Relaxed structures from a DFT study of interstitial H at the Σ5 (310)[001] symmetric tilt grain boundary in θ-CuAl2

They can include metastable forms and reference structures, such as a clean host or a free molecule. Learned potentials proposed many of the starting structures, and made any amorphous part.

A periodic cell (Al112Cu56H), relaxed in r2SCAN with the first 28 atoms held:
169
Lattice="9.5995 0 0 -2.3999 9.4891 0 0 0 26.7024" pbc="T T T"
Cu 1.197 1.057 0
Cu 3.603 1.057 0
Cu 5.996 1.057 0
Cu 8.403 1.057 0
Al 0 3.394 0
Al 4.8 3.394 0
Al 2.4 5.23 0
Al 7.2 5.23 0
Al 0 6.384 0
Al 4.8 6.384 0
Al 2.4 8.301 0
Al 7.2 8.301 0
Al 0 8.804 1.514
Al 4.8 8.804 1.514
Al 2.4 2.554 1.641
Al 7.2 2.554 1.641
Cu -1.173 4.744 1.987
Cu 1.174 4.744 1.987
Cu 3.627 4.744 1.987
Cu 5.973 4.744 1.987
Cu -1.173 4.744 24.716
Cu 1.174 4.744 24.716
Cu 3.627 4.744 24.716
Cu 5.973 4.744 24.716
Al 2.4 2.554 25.062
Al 7.2 2.554 25.062
Al 0 8.804 25.188
Al 4.8 8.804 25.188
Al 0 0.73 2.245
Al 4.8 0.731 2.244
Al 2.398 6.948 2.275
Al 7.197 6.948 2.275
Al -0.006 3.117 3.519
Al 4.794 3.116 3.519
Al -0.004 6.303 3.618
Al 4.796 6.303 3.618
Cu -1.201 8.564 3.788
Cu 1.19 8.565 3.789
Cu 3.599 8.563 3.788
Cu 5.99 8.566 3.79
Al 2.394 1.309 4.078
Al 7.194 1.31 4.077
Al 2.395 4.499 4.216
Al 7.195 4.499 4.215
Al 2.383 6.937 5.378
Al 7.182 6.938 5.379
Al -0.01 0.597 5.463
Al 4.79 0.597 5.461
Cu 1.188 2.834 5.732
Cu 3.585 2.831 5.734
Cu 5.988 2.835 5.732
Cu 8.385 2.831 5.734
Al -0.022 5.079 6.002
Al 4.779 5.08 6.003
Al -0.018 8.29 6.05
Al 4.782 8.29 6.051
Al 2.375 1.202 7.296
Al 7.175 1.202 7.296
Al 2.377 4.414 7.344
Al 7.177 4.413 7.345
Cu -1.229 6.661 7.613
Cu 1.169 6.658 7.613
Cu 3.571 6.66 7.616
Cu 5.968 6.657 7.617
Al 2.37 8.896 7.884
Al 7.167 8.896 7.884
Al -0.023 2.555 7.969
Al 4.776 2.555 7.969
Al -0.041 4.995 9.13
Al 4.76 4.992 9.137
Al -0.038 8.182 9.265
Al 4.765 8.184 9.269
Cu 1.168 0.926 9.557
Cu 3.56 0.927 9.557
Cu 5.97 0.928 9.559
Cu 8.36 0.93 9.558
Al 2.361 3.188 9.729
Al 7.159 3.191 9.73
Al 2.366 6.371 9.83
Al 7.161 6.374 9.829
Al -0.042 2.546 11.07
Al 4.76 2.543 11.067
Al 2.363 8.761 11.099
Al 7.151 8.761 11.105
Cu 1.18 4.748 11.355
Cu 3.53 4.743 11.368
Cu 8.324 4.746 11.358
Cu 5.979 4.752 11.374
Al -0.05 6.939 11.704
Al 4.754 6.946 11.704
Al 2.361 0.684 11.826
Al 7.164 0.698 11.835
Al -0.034 1.19 13.34
Al 4.751 1.199 13.347
Al -0.048 4.266 13.342
Al 2.321 6.094 13.322
Cu -1.244 8.435 13.335
Cu 1.155 8.438 13.336
Cu 3.548 8.463 13.349
Al 2.338 3.101 13.351
Al 7.168 3.112 13.365
Al 4.751 4.199 13.354
Al 7.148 6.107 13.361
Cu 5.96 8.439 13.367
Al 4.642 6.863 14.827
Al 2.37 0.695 14.863
Al 7.171 0.713 14.858
Al -0.039 6.931 14.981
Cu 1.185 4.73 15.327
Cu 8.333 4.731 15.331
Cu 5.984 4.765 15.341
Cu 3.532 4.739 15.35
Al -0.031 2.534 15.618
Al 4.772 2.543 15.635
Al 2.325 8.755 15.594
Al 7.233 8.793 15.587
H 5.246 7.561 16.215
Al 2.339 6.365 16.871
Al 7.237 6.351 16.889
Al 2.365 3.188 16.974
Al 7.168 3.181 16.966
Cu 3.564 0.931 17.146
Cu 5.971 0.92 17.131
Cu 8.37 0.923 17.136
Cu 1.184 0.939 17.152
Al -0.02 8.175 17.433
Al -0.021 4.981 17.57
Al 4.777 4.972 17.579
Al 4.718 8.276 17.63
Al 4.785 2.546 18.738
Al -0.016 2.554 18.732
Al 2.322 8.898 18.841
Al 7.191 8.877 18.801
Cu -1.211 6.648 19.109
Cu 1.177 6.646 19.099
Cu 3.575 6.644 19.086
Cu 5.983 6.643 19.08
Al 2.382 1.2 19.412
Al 7.18 1.203 19.412
Al 2.388 4.405 19.362
Al 7.192 4.403 19.36
Al -0.011 5.068 20.71
Al 4.788 5.071 20.699
Al -0.011 8.285 20.657
Al 4.79 8.284 20.656
Cu 1.196 2.827 20.971
Cu 3.593 2.828 20.973
Cu 5.996 2.828 20.973
Cu 8.394 2.823 20.968
Al 0.001 0.587 21.228
Al 4.795 0.598 21.25
Al 2.389 6.932 21.33
Al 7.184 6.931 21.326
Al 2.399 4.496 22.487
Al 7.2 4.494 22.487
Al 2.393 1.305 22.628
Al 7.2 1.307 22.628
Cu -1.196 8.56 22.913
Cu 1.194 8.562 22.92
Cu 3.604 8.561 22.913
Cu 5.995 8.563 22.912
Al 0.002 6.301 23.085
Al 4.801 6.3 23.08
Al -0.001 3.117 23.184
Al 4.798 3.116 23.186
Al 2.401 6.946 24.429
Al 7.197 6.946 24.428
Al 0.004 0.726 24.458
Al 4.802 0.725 24.459

A periodic cell (Al112Cu56H), relaxed in r2SCAN with the first 28 atoms held:
169
Lattice="9.5995 0 0 -2.3999 9.4891 0 0 0 26.7024" pbc="T T T"
Cu 1.197 1.057 0
Cu 3.603 1.057 0
Cu 5.996 1.057 0
Cu 8.403 1.057 0
Al 0 3.394 0
Al 4.8 3.394 0
Al 2.4 5.23 0
Al 7.2 5.23 0
Al 0 6.384 0
Al 4.8 6.384 0
Al 2.4 8.301 0
Al 7.2 8.301 0
Al 0 8.804 1.514
Al 4.8 8.804 1.514
Al 2.4 2.554 1.641
Al 7.2 2.554 1.641
Cu -1.173 4.744 1.987
Cu 1.174 4.744 1.987
Cu 3.627 4.744 1.987
Cu 5.973 4.744 1.987
Cu -1.173 4.744 24.716
Cu 1.174 4.744 24.716
Cu 3.627 4.744 24.716
Cu 5.973 4.744 24.716
Al 2.4 2.554 25.062
Al 7.2 2.554 25.062
Al 0 8.804 25.188
Al 4.8 8.804 25.188
Al -0.001 0.731 2.244
Al 4.796 0.728 2.243
Al 2.396 6.948 2.272
Al 7.196 6.948 2.273
Al -0.007 3.115 3.519
Al 4.791 3.116 3.518
Al -0.006 6.301 3.621
Al 4.795 6.304 3.614
Cu -1.204 8.563 3.79
Cu 1.187 8.562 3.788
Cu 3.595 8.559 3.786
Cu 5.987 8.564 3.788
Al 2.392 1.309 4.074
Al 7.192 1.307 4.075
Al 2.394 4.496 4.218
Al 7.195 4.494 4.214
Al 2.377 6.936 5.381
Al 7.177 6.931 5.372
Al -0.013 0.591 5.466
Al 4.789 0.596 5.456
Cu 1.186 2.828 5.737
Cu 3.584 2.828 5.733
Cu 5.988 2.828 5.728
Cu 8.385 2.828 5.734
Al -0.015 5.075 6.006
Al 4.782 5.073 5.996
Al -0.022 8.28 6.048
Al 4.78 8.283 6.046
Al 2.371 1.194 7.295
Al 7.179 1.196 7.293
Al 2.382 4.399 7.341
Al 7.181 4.403 7.342
Cu -1.234 6.645 7.601
Cu 5.973 6.648 7.608
Cu 1.169 6.663 7.63
Cu 3.58 6.66 7.611
Al 2.365 8.894 7.862
Al 7.158 8.89 7.881
Al 4.778 2.526 7.96
Al -0.026 2.566 7.976
Al 4.827 4.955 9.128
Al -0.036 5.01 9.153
Al -0.106 8.184 9.249
Al 4.799 8.163 9.283
Cu 5.981 0.907 9.545
Cu 1.169 0.936 9.554
Cu 3.566 0.895 9.556
Cu 8.368 0.927 9.56
Al 2.382 3.168 9.734
Al 7.173 3.175 9.731
Al 2.451 6.183 9.74
Al 7.166 6.362 9.836
H 1.837 7.497 10.556
Al -0.022 2.531 11.082
Al 4.77 2.517 11.088
Al 7.165 8.761 11.112
Al 2.471 8.903 11.175
Cu 1.195 4.738 11.378
Cu 3.553 4.727 11.378
Cu 6.004 4.715 11.376
Cu 8.341 4.715 11.378
Al -0.122 6.917 11.746
Al 4.819 6.925 11.718
Al 2.381 0.644 11.824
Al 7.216 0.722 11.86
Cu 1.178 8.417 13.349
Al -0.001 1.188 13.367
Al 4.775 1.194 13.388
Al 2.38 3.094 13.355
Al 7.168 3.108 13.388
Al -0.026 4.23 13.364
Al 4.773 4.259 13.366
Al 2.366 6.09 13.355
Al 7.167 6.094 13.361
Cu -1.232 8.436 13.38
Cu 3.576 8.421 13.353
Cu 5.981 8.439 13.366
Al 2.382 0.677 14.876
Al 7.176 0.678 14.878
Al -0.022 6.931 15.002
Al 4.773 6.932 14.992
Cu 1.201 4.745 15.343
Cu 3.545 4.749 15.347
Cu 8.347 4.74 15.348
Cu 6.002 4.747 15.35
Al -0.021 2.543 15.642
Al 4.774 2.551 15.648
Al 2.373 8.754 15.604
Al 7.172 8.756 15.612
Al 2.375 6.369 16.881
Al 7.18 6.367 16.884
Al 2.373 3.187 16.98
Al 7.173 3.183 16.982
Cu 1.182 0.923 17.148
Cu 3.572 0.924 17.15
Cu 5.981 0.921 17.147
Cu 8.372 0.924 17.149
Al -0.02 8.179 17.441
Al 4.779 8.177 17.434
Al -0.022 4.989 17.576
Al 4.773 4.991 17.578
Al -0.012 2.552 18.736
Al 4.788 2.553 18.737
Al 2.378 8.892 18.824
Al 7.178 8.89 18.823
Cu -1.216 6.657 19.095
Cu 1.181 6.654 19.094
Cu 3.583 6.66 19.095
Cu 5.98 6.654 19.093
Al 2.386 1.198 19.411
Al 7.184 1.198 19.41
Al 2.39 4.412 19.36
Al 7.189 4.41 19.359
Al -0.013 5.076 20.705
Al 4.787 5.076 20.704
Al -0.008 8.289 20.654
Al 4.79 8.288 20.654
Cu 1.196 2.832 20.972
Cu 3.593 2.829 20.971
Cu 5.996 2.833 20.972
Cu 8.393 2.828 20.969
Al -0.001 0.595 21.241
Al 4.799 0.596 21.242
Al 2.389 6.935 21.329
Al 7.189 6.935 21.328
Al 2.4 4.498 22.488
Al 7.199 4.496 22.488
Al 2.397 1.307 22.626
Al 7.197 1.307 22.626
Cu -1.196 8.562 22.914
Cu 1.195 8.564 22.916
Cu 3.604 8.562 22.915
Cu 5.995 8.564 22.916
Al 0.001 6.303 23.085
Al 4.801 6.303 23.084
Al -0.003 3.117 23.185
Al 4.798 3.117 23.184
Al 2.399 6.947 24.429
Al 7.199 6.947 24.43
Al 0.002 0.727 24.457
Al 4.801 0.727 24.457

A periodic cell (Al112Cu56H), relaxed in r2SCAN with the first 28 atoms held:
169
Lattice="9.5995 0 0 -2.3999 9.4891 0 0 0 26.7024" pbc="T T T"
Cu 1.197 1.057 0
Cu 3.603 1.057 0
Cu 5.996 1.057 0
Cu 8.403 1.057 0
Al 0 3.394 0
Al 4.8 3.394 0
Al 2.4 5.23 0
Al 7.2 5.23 0
Al 0 6.384 0
Al 4.8 6.384 0
Al 2.4 8.301 0
Al 7.2 8.301 0
Al 0 8.804 1.514
Al 4.8 8.804 1.514
Al 2.4 2.554 1.641
Al 7.2 2.554 1.641
Cu -1.173 4.744 1.987
Cu 1.174 4.744 1.987
Cu 3.627 4.744 1.987
Cu 5.973 4.744 1.987
Cu -1.173 4.744 24.716
Cu 1.174 4.744 24.716
Cu 3.627 4.744 24.716
Cu 5.973 4.744 24.716
Al 2.4 2.554 25.062
Al 7.2 2.554 25.062
Al 0 8.804 25.188
Al 4.8 8.804 25.188
Al 0 0.734 2.243
Al 4.8 0.734 2.242
Al 2.399 6.95 2.272
Al 7.199 6.95 2.274
Al -0.005 3.119 3.518
Al 4.798 3.118 3.519
Al -0.002 6.308 3.613
Al 4.799 6.308 3.613
Cu -1.198 8.567 3.785
Cu 1.192 8.569 3.786
Cu 3.601 8.568 3.786
Cu 5.993 8.569 3.786
Al 2.398 1.314 4.075
Al 7.199 1.314 4.078
Al 2.397 4.503 4.214
Al 7.198 4.505 4.215
Al 2.385 6.945 5.37
Al 7.187 6.943 5.375
Al -0.005 0.604 5.457
Al 4.795 0.604 5.457
Cu 1.194 2.84 5.727
Cu 3.591 2.837 5.729
Cu 5.995 2.841 5.732
Cu 8.391 2.84 5.733
Al -0.013 5.084 6
Al 4.786 5.084 5.999
Al -0.014 8.3 6.047
Al 4.788 8.297 6.044
Al 2.383 1.213 7.294
Al 7.183 1.207 7.287
Al 2.385 4.419 7.34
Al 7.185 4.416 7.354
Cu -1.22 6.668 7.611
Cu 1.177 6.669 7.603
Cu 3.579 6.67 7.598
Cu 5.977 6.665 7.609
Al 2.375 8.901 7.878
Al 7.179 8.902 7.875
Al -0.015 2.561 7.962
Al 4.783 2.562 7.963
Al -0.035 5.003 9.121
Al 4.78 5.007 9.123
Al -0.029 8.184 9.267
Al 4.774 8.186 9.26
Cu 5.981 0.93 9.542
Cu 8.366 0.931 9.542
Cu 1.174 0.935 9.552
Cu 3.572 0.936 9.553
Al 2.373 3.201 9.724
Al 7.172 3.197 9.736
Al 2.377 6.392 9.809
Al 7.173 6.377 9.828
Al 4.795 2.55 11.049
Al -0.052 2.554 11.048
Al 2.393 8.768 11.101
Al 7.145 8.763 11.098
Cu 1.189 4.78 11.32
Cu 3.551 4.772 11.321
Cu 5.996 4.754 11.378
Cu 8.341 4.757 11.377
Al -0.034 6.938 11.711
Al 4.773 6.936 11.706
Al 2.37 0.558 11.767
Al 7.169 0.684 11.825
H 2.367 2.148 12.396
Al 0.03 4.181 13.328
Al 4.707 4.174 13.329
Al 2.364 6.051 13.322
Al 7.167 6.102 13.35
Cu -1.241 8.447 13.349
Al -0.093 1.172 13.351
Al 4.829 1.166 13.356
Al 7.17 3.134 13.369
Cu 1.177 8.44 13.351
Cu 3.564 8.403 13.356
Cu 5.965 8.416 13.353
Al 2.366 2.973 13.917
Al 7.168 0.656 14.877
Al 2.368 0.509 14.99
Al -0.042 6.929 14.986
Al 4.775 6.922 14.992
Cu 5.991 4.713 15.302
Cu 8.344 4.718 15.301
Cu 1.183 4.764 15.365
Cu 3.551 4.756 15.366
Al 2.384 8.724 15.622
Al 7.147 8.718 15.62
Al -0.016 2.529 15.651
Al 4.754 2.526 15.655
Al 7.173 6.333 16.866
Al 2.372 6.363 16.897
Al 2.367 3.163 16.998
Al 7.169 3.185 16.973
Cu 8.361 0.915 17.148
Cu 1.165 0.897 17.185
Cu 3.574 0.9 17.189
Cu 5.978 0.915 17.15
Al -0.026 8.156 17.443
Al 4.774 8.166 17.44
Al -0.038 4.976 17.576
Al 4.782 4.98 17.572
Al -0.021 2.542 18.744
Al 4.783 2.544 18.743
Al 2.378 8.87 18.833
Al 7.165 8.871 18.832
Cu -1.222 6.641 19.093
Cu 1.175 6.638 19.104
Cu 3.58 6.644 19.101
Cu 5.977 6.639 19.088
Al 2.379 1.181 19.433
Al 7.18 1.188 19.415
Al 2.384 4.402 19.368
Al 7.185 4.395 19.356
Al -0.022 5.062 20.708
Al 4.787 5.066 20.705
Al -0.012 8.27 20.662
Al 4.789 8.276 20.654
Cu 1.191 2.825 20.978
Cu 3.589 2.821 20.976
Cu 5.991 2.824 20.974
Cu 8.388 2.818 20.974
Al -0.004 0.586 21.243
Al 4.795 0.588 21.243
Al 2.388 6.927 21.334
Al 7.183 6.925 21.328
Al 2.398 4.49 22.491
Al 7.197 4.489 22.489
Al 2.393 1.299 22.628
Al 7.194 1.3 22.628
Cu -1.198 8.555 22.918
Cu 1.194 8.558 22.921
Cu 3.602 8.558 22.915
Cu 5.993 8.558 22.917
Al 0 6.299 23.086
Al 4.801 6.299 23.083
Al -0.004 3.115 23.188
Al 4.796 3.113 23.189
Al 2.4 6.945 24.433
Al 7.197 6.945 24.432
Al 0.001 0.725 24.458
Al 4.802 0.725 24.46

A periodic cell (Al112Cu56H), relaxed in r2SCAN with the first 28 atoms held:
169
Lattice="9.5995 0 0 -2.3999 9.4891 0 0 0 26.7024" pbc="T T T"
Cu 1.197 1.057 0
Cu 3.603 1.057 0
Cu 5.996 1.057 0
Cu 8.403 1.057 0
Al 0 3.394 0
Al 4.8 3.394 0
Al 2.4 5.23 0
Al 7.2 5.23 0
Al 0 6.384 0
Al 4.8 6.384 0
Al 2.4 8.301 0
Al 7.2 8.301 0
Al 0 8.804 1.514
Al 4.8 8.804 1.514
Al 2.4 2.554 1.641
Al 7.2 2.554 1.641
Cu -1.173 4.744 1.987
Cu 1.174 4.744 1.987
Cu 3.627 4.744 1.987
Cu 5.973 4.744 1.987
Cu -1.173 4.744 24.716
Cu 1.174 4.744 24.716
Cu 3.627 4.744 24.716
Cu 5.973 4.744 24.716
Al 2.4 2.554 25.062
Al 7.2 2.554 25.062
Al 0 8.804 25.188
Al 4.8 8.804 25.188
Al 0.001 0.732 2.244
Al 4.8 0.733 2.242
Al 2.401 6.949 2.273
Al 7.199 6.949 2.273
Al -0.003 3.116 3.517
Al 4.801 3.116 3.518
Al -0.002 6.305 3.615
Al 4.799 6.306 3.614
Cu -1.196 8.565 3.786
Cu 1.195 8.567 3.785
Cu 3.604 8.567 3.785
Cu 5.995 8.566 3.788
Al 2.404 1.311 4.075
Al 7.205 1.312 4.077
Al 2.402 4.499 4.213
Al 7.201 4.499 4.214
Al 2.389 6.942 5.366
Al 7.189 6.938 5.375
Al 0 0.601 5.46
Al 4.8 0.6 5.458
Cu 1.2 2.835 5.725
Cu 3.599 2.832 5.731
Cu 6.002 2.835 5.734
Cu 8.397 2.834 5.734
Al -0.015 5.081 5.997
Al 4.794 5.081 5.997
Al -0.012 8.301 6.045
Al 4.791 8.295 6.045
Al 2.393 1.212 7.3
Al 7.199 1.2 7.296
Al 2.386 4.426 7.32
Al 7.19 4.416 7.351
Cu -1.221 6.671 7.611
Cu 1.176 6.671 7.59
Cu 3.583 6.664 7.598
Cu 5.98 6.666 7.61
Al 2.387 8.899 7.883
Al 7.182 8.903 7.881
Al 4.796 2.548 7.966
Al -0.004 2.555 7.965
Al -0.05 5.004 9.109
Al 4.785 4.991 9.108
Al -0.022 8.195 9.261
Al 4.783 8.172 9.274
Cu 5.997 0.912 9.549
Cu 1.19 0.929 9.562
Cu 3.58 0.94 9.57
Cu 8.384 0.93 9.565
Al 2.366 3.206 9.691
Al 7.185 3.191 9.732
Al 2.358 6.403 9.789
Al 7.164 6.37 9.834
Al 4.818 2.525 11.054
Al -0.007 2.558 11.05
Al 2.386 8.754 11.102
Al 7.168 8.759 11.103
Cu 1.158 4.821 11.295
Cu 3.525 4.781 11.289
Cu 5.975 4.736 11.382
Cu 8.326 4.745 11.389
Al 4.766 6.941 11.733
Al -0.069 6.956 11.693
Al 2.38 0.658 11.845
Al 7.176 0.72 11.847
H 3.235 3.509 12.509
Al 7.115 3.154 13.347
Al 0.042 4.132 13.32
Al 2.327 6.113 13.339
Al 7.158 6.109 13.349
Cu 5.96 8.458 13.35
Al 0.012 1.192 13.359
Al 4.744 1.174 13.354
Al 4.67 4.32 13.355
Cu -1.252 8.412 13.355
Cu 1.17 8.395 13.35
Cu 3.559 8.454 13.352
Al 2.371 2.926 13.983
Al 7.158 0.725 14.852
Al 2.366 0.47 14.965
Al -0.05 6.922 15.004
Al 4.771 6.952 14.991
Cu 5.989 4.744 15.325
Cu 8.338 4.725 15.287
Cu 1.183 4.754 15.344
Cu 3.543 4.78 15.401
Al 4.766 2.541 15.636
Al 2.39 8.745 15.609
Al 7.121 8.744 15.611
Al -0.049 2.532 15.664
Al 2.358 6.378 16.899
Al 7.171 6.351 16.871
Al 2.357 3.171 17.006
Al 7.161 3.193 16.967
Cu 5.966 0.926 17.145
Cu 1.161 0.901 17.174
Cu 3.563 0.91 17.175
Cu 8.35 0.922 17.15
Al -0.033 8.161 17.442
Al 4.766 8.178 17.446
Al -0.045 4.985 17.565
Al 4.77 4.989 17.584
Al -0.028 2.547 18.739
Al 4.775 2.549 18.741
Al 2.367 8.881 18.83
Al 7.159 8.878 18.831
Cu -1.23 6.645 19.092
Cu 1.168 6.641 19.101
Cu 5.969 6.646 19.09
Cu 3.572 6.656 19.104
Al 2.373 1.187 19.425
Al 7.171 1.195 19.412
Al 2.379 4.41 19.372
Al 7.178 4.403 19.356
Al -0.026 5.07 20.71
Al 4.78 5.072 20.706
Al -0.017 8.275 20.658
Al 4.783 8.286 20.653
Cu 1.185 2.829 20.973
Cu 3.584 2.825 20.975
Cu 5.987 2.83 20.973
Cu 8.383 2.824 20.972
Al -0.009 0.591 21.243
Al 4.79 0.593 21.244
Al 2.381 6.932 21.333
Al 7.179 6.93 21.328
Al 2.394 4.494 22.49
Al 7.195 4.493 22.489
Al 2.388 1.303 22.628
Al 7.189 1.304 22.628
Cu -1.201 8.558 22.916
Cu 1.191 8.562 22.919
Cu 3.599 8.56 22.914
Cu 5.989 8.562 22.916
Al -0.001 6.302 23.086
Al 4.799 6.302 23.086
Al -0.006 3.117 23.186
Al 4.794 3.115 23.188
Al 2.398 6.946 24.431
Al 7.195 6.946 24.431
Al 0 0.727 24.457
Al 4.801 0.726 24.459

A periodic cell (Al112Cu56H), relaxed in r2SCAN with the first 28 atoms held:
169
Lattice="9.5995 0 0 -2.3999 9.4891 0 0 0 26.7024" pbc="T T T"
Cu 1.197 1.057 0
Cu 3.603 1.057 0
Cu 5.996 1.057 0
Cu 8.403 1.057 0
Al 0 3.394 0
Al 4.8 3.394 0
Al 2.4 5.23 0
Al 7.2 5.23 0
Al 0 6.384 0
Al 4.8 6.384 0
Al 2.4 8.301 0
Al 7.2 8.301 0
Al 0 8.804 1.514
Al 4.8 8.804 1.514
Al 2.4 2.554 1.641
Al 7.2 2.554 1.641
Cu -1.173 4.744 1.987
Cu 1.174 4.744 1.987
Cu 3.627 4.744 1.987
Cu 5.973 4.744 1.987
Cu -1.173 4.744 24.716
Cu 1.174 4.744 24.716
Cu 3.627 4.744 24.716
Cu 5.973 4.744 24.716
Al 2.4 2.554 25.062
Al 7.2 2.554 25.062
Al 0 8.804 25.188
Al 4.8 8.804 25.188
Al -0.001 0.731 2.243
Al 4.8 0.733 2.245
Al 2.398 6.948 2.273
Al 7.197 6.948 2.274
Al -0.006 3.116 3.517
Al 4.795 3.118 3.521
Al -0.003 6.304 3.615
Al 4.797 6.304 3.615
Cu -1.2 8.565 3.787
Cu 1.191 8.565 3.787
Cu 3.6 8.565 3.787
Cu 5.992 8.564 3.787
Al 2.399 1.31 4.079
Al 7.197 1.31 4.076
Al 2.398 4.495 4.215
Al 7.196 4.497 4.215
Al 2.382 6.935 5.37
Al 7.184 6.936 5.373
Al -0.006 0.596 5.46
Al 4.793 0.596 5.463
Cu 1.193 2.832 5.732
Cu 3.591 2.83 5.741
Cu 5.992 2.833 5.735
Cu 8.39 2.828 5.732
Al -0.016 5.074 5.998
Al 4.785 5.076 5.995
Al -0.016 8.29 6.047
Al 4.786 8.286 6.045
Al 2.386 1.2 7.299
Al 7.184 1.2 7.293
Al 2.382 4.41 7.348
Al 7.184 4.41 7.345
Cu -1.225 6.657 7.605
Cu 1.17 6.659 7.602
Cu 3.575 6.652 7.596
Cu 5.975 6.654 7.61
Al 2.37 8.893 7.881
Al 7.18 8.893 7.881
Al -0.017 2.548 7.966
Al 4.784 2.564 7.978
Al -0.029 4.984 9.121
Al 4.782 5.007 9.148
Al 4.761 8.194 9.225
Al -0.034 8.178 9.266
Cu 5.986 0.921 9.549
Cu 1.181 0.929 9.557
Cu 3.572 0.926 9.569
Cu 8.378 0.926 9.556
Al 2.378 3.19 9.736
Al 7.185 3.184 9.729
Al 2.358 6.363 9.794
Al 7.187 6.366 9.825
Al 4.79 2.525 11.047
Al -0.027 2.534 11.107
Al 2.387 8.751 11.097
Al 7.212 8.767 11.099
Cu 1.209 4.728 11.343
Cu 8.357 4.739 11.346
Cu 3.572 4.742 11.395
Cu 6.016 4.719 11.395
Al 4.96 6.998 11.616
Al 0.018 6.937 11.709
Al 2.382 0.688 11.841
Al 7.203 0.666 11.826
H 3.511 6.123 12.284
Al 7.308 3.083 13.347
Al -0.013 1.158 13.357
Al 4.799 1.176 13.358
Al 2.289 3.112 13.365
Al 4.808 3.968 13.366
Al -0.015 4.439 13.356
Al 7.153 6.081 13.35
Cu -1.217 8.418 13.351
Cu 1.189 8.447 13.359
Cu 5.99 8.404 13.364
Cu 3.594 8.45 13.356
Al 2.285 6.168 13.59
Al 2.372 0.681 14.876
Al 7.198 0.677 14.881
Al 4.775 6.935 15.03
Al -0.075 6.952 15.034
Cu 3.548 4.726 15.301
Cu 5.986 4.733 15.324
Cu 1.183 4.73 15.393
Cu 8.329 4.732 15.354
Al -0.036 2.532 15.604
Al 2.38 8.75 15.607
Al 7.177 8.753 15.609
Al 4.77 2.522 15.678
Al 2.375 6.361 16.88
Al 7.16 6.359 16.879
Al 2.373 3.176 16.981
Al 7.17 3.178 16.982
Cu 1.176 0.923 17.148
Cu 3.567 0.909 17.153
Cu 5.982 0.914 17.152
Cu 8.373 0.922 17.154
Al 4.775 8.179 17.447
Al -0.03 8.182 17.461
Al -0.044 4.984 17.593
Al 4.763 4.983 17.56
Al -0.018 2.545 18.739
Al 4.783 2.547 18.738
Al 2.376 8.884 18.829
Al 7.17 8.886 18.824
Cu 1.173 6.649 19.096
Cu 3.575 6.649 19.091
Cu 5.971 6.644 19.091
Cu -1.227 6.655 19.101
Al 2.381 1.194 19.413
Al 7.184 1.194 19.414
Al 2.383 4.405 19.36
Al 7.185 4.406 19.362
Al -0.019 5.071 20.707
Al 4.78 5.072 20.706
Al -0.013 8.283 20.657
Al 4.785 8.282 20.653
Cu 1.192 2.829 20.974
Cu 3.59 2.824 20.969
Cu 5.992 2.83 20.972
Cu 8.39 2.824 20.974
Al -0.004 0.591 21.24
Al 4.796 0.592 21.241
Al 2.385 6.932 21.329
Al 7.183 6.933 21.329
Al 2.399 4.495 22.487
Al 7.196 4.495 22.487
Al 2.394 1.303 22.625
Al 7.193 1.304 22.626
Cu -1.198 8.561 22.915
Cu 1.193 8.562 22.918
Cu 3.602 8.56 22.915
Cu 5.993 8.562 22.916
Al 0 6.303 23.085
Al 4.799 6.301 23.083
Al -0.003 3.117 23.186
Al 4.795 3.118 23.185
Al 2.399 6.946 24.431
Al 7.199 6.947 24.431
Al 0.002 0.726 24.459
Al 4.802 0.726 24.458
